Relaxed crystal structures

Cr6O11 (P-1), relaxed in r2SCANh:
{"group": "P-1", "cell": {"a": 5.32, "b": 6.907, "c": 9.354, "alpha": 89.61, "beta": 81.13, "gamma": 72.29}, "sites": [["Cr", "2i", 0.1716, 0.3087, 0.0612], ["Cr", "2i", 0.1811, 0.809, 0.0587], ["Cr", "2i", 0.2279, 0.3598, 0.414], ["Cr", "2i", 0.2319, 0.8609, 0.4123], ["Cr", "2i", 0.3095, 0.4322, 0.7584], ["Cr", "2i", 0.3128, 0.9249, 0.7612], ["O", "2i", 0.0127, 0.0924, 0.1121], ["O", "2i", 0.0538, 0.4242, 0.2501], ["O", "2i", 0.1005, 0.6408, 0.4733], ["O", "2i", 0.1245, 0.9828, 0.6044], ["O", "2i", 0.1803, 0.208, 0.8522], ["O", "2i", 0.2156, 0.5451, 0.9638], ["O", "2i", 0.3427, 0.7375, 0.2211], ["O", "2i", 0.3591, 0.0783, 0.3517], ["O", "2i", 0.4073, 0.3015, 0.5746], ["O", "2i", 0.4387, 0.6426, 0.6996], ["O", "2i", 0.4738, 0.8353, 0.9304]]}
